Relaxed structures: Pm-3m FeCo(110) on R-3m NaHF2(01-12)

3 cells of FeCo(110) on 2 of NaHF2(01-12), with [1-11] along [01-1-1]; the film is strained by +1.4% and −3.0% in the plane and +0.9% along its normal. The learned potential PET-MAD placed the film on the substrate, for up to three pairs of terminations. DFT then relaxed up to 6 Å on each side of the interface, with the rest of the substrate held and the rest of the film rigid, and the same atoms of each slab alone.

The interface (18 Co, 28 F, 18 Fe, 14 H and 14 Na atoms), relaxed in r2SCAN+rVV10:
92
Lattice="0 4.9676 0 -6.7182 0 0 0 0 43.2" pbc="T T F"
F -5.04 1.583 6.836
F -1.681 1.583 6.836
H -5.04 0.558 7.193
H -1.681 0.558 7.193
Na -3.36 2.957 7.273
Na -0.001 2.957 7.273
F -5.039 4.415 7.608
F -1.68 4.415 7.608
F -3.36 2.78 9.519
F -0.001 2.78 9.519
Na -5.041 4.23 9.914
Na -1.682 4.23 9.914
H -3.36 1.742 9.959
H -0.001 1.742 9.959
F -3.361 0.694 10.389
F -0.002 0.694 10.389
F -5.039 3.954 12.198
F -1.68 3.954 12.198
Na -3.359 0.425 12.641
Na 0 0.425 12.641
H -5.039 2.909 12.641
H -1.68 2.909 12.641
F -5.039 1.863 13.085
F -1.68 1.863 13.085
F -3.359 0.122 14.876
F 0 0.122 14.876
Na -5.039 1.56 15.319
Na -1.68 1.56 15.319
H -3.359 4.044 15.319
H 0 4.044 15.319
F -3.359 2.998 15.763
F 0 2.998 15.763
F -5.039 1.258 17.554
F -1.68 1.258 17.554
H -5.039 0.212 17.998
H -1.68 0.212 17.998
Na -3.359 2.696 17.998
Na 0 2.696 17.998
F -5.039 4.134 18.441
F -1.68 4.134 18.441
F -6.708 2.426 20.253
F -3.339 2.419 20.256
H -6.683 1.391 20.73
H -3.354 1.394 20.738
Na -5.02 3.857 20.717
Na -1.659 3.906 20.677
F -6.665 0.366 21.204
F -3.362 0.364 21.221
F -1.658 3.686 22.875
F -5.032 3.432 22.972
Na -6.654 0.02 23.489
H -4.991 2.457 23.465
H -1.399 2.751 23.489
Na -3.346 4.934 23.48
F -4.939 1.37 23.95
F -1.107 1.862 24.09
Fe -0.611 2.481 26.243
Fe -5.074 0.868 26.264
Co -2.839 1.666 26.515
Co -5.072 3.362 26.486
Fe -2.831 4.162 26.468
Co -0.599 4.959 26.524
Co -3.964 0.029 28.415
Fe -1.711 0.854 28.405
Co -6.196 1.677 28.373
Fe -3.962 2.501 28.39
Co -1.707 3.319 28.417
Fe -6.192 4.154 28.384
Co -0.594 0.019 30.415
Fe -5.079 0.855 30.395
Co -2.835 1.678 30.419
Fe -0.588 2.502 30.398
Co -5.072 3.336 30.415
Fe -2.834 4.161 30.397
Co -3.953 0.022 32.41
Fe -1.714 0.85 32.41
Co -6.193 1.677 32.41
Fe -3.953 2.505 32.41
Co -1.714 3.333 32.41
Fe -6.193 4.161 32.41
Co -0.594 0.022 34.427
Fe -5.073 0.85 34.427
Co -2.833 1.677 34.427
Fe -0.594 2.505 34.427
Co -5.073 3.333 34.427
Fe -2.833 4.161 34.427
Co -3.953 0.022 36.445
Fe -1.714 0.85 36.445
Co -6.193 1.677 36.445
Fe -3.953 2.505 36.445
Co -1.714 3.333 36.445
Fe -6.193 4.161 36.445

The strained slab of Pm-3m FeCo(110) alone (18 Co and 18 Fe atoms), relaxed in r2SCAN+rVV10:
36
Lattice="0 4.9676 0 -6.7182 0 0 0 0 24" pbc="T T F"
Fe -5.036 0.91 6.978
Fe -0.557 2.566 6.978
Fe -2.796 4.222 6.978
Co -0.557 0.082 7.076
Co -2.796 1.738 7.076
Co -5.036 3.394 7.076
Co -3.916 0.082 9.001
Fe -1.677 0.91 8.983
Co -6.156 1.738 9.001
Fe -3.916 2.566 8.983
Co -1.677 3.394 9.001
Fe -6.156 4.222 8.983
Co -0.558 0.081 11.008
Fe -5.037 0.909 11.002
Co -2.797 1.737 11.008
Fe -0.558 2.565 11.002
Co -5.037 3.393 11.008
Fe -2.797 4.221 11.002
Co -3.917 0.081 13.009
Fe -1.678 0.909 13.009
Co -6.157 1.737 13.009
Fe -3.917 2.564 13.009
Co -1.678 3.392 13.009
Fe -6.157 4.22 13.009
Co -0.558 0.081 15.026
Fe -5.037 0.909 15.026
Co -2.798 1.737 15.026
Fe -0.558 2.564 15.026
Co -5.037 3.392 15.026
Fe -2.798 4.22 15.026
Co -3.917 0.081 17.043
Fe -1.678 0.909 17.043
Co -6.157 1.737 17.043
Fe -3.917 2.564 17.043
Co -1.678 3.392 17.043
Fe -6.157 4.22 17.043
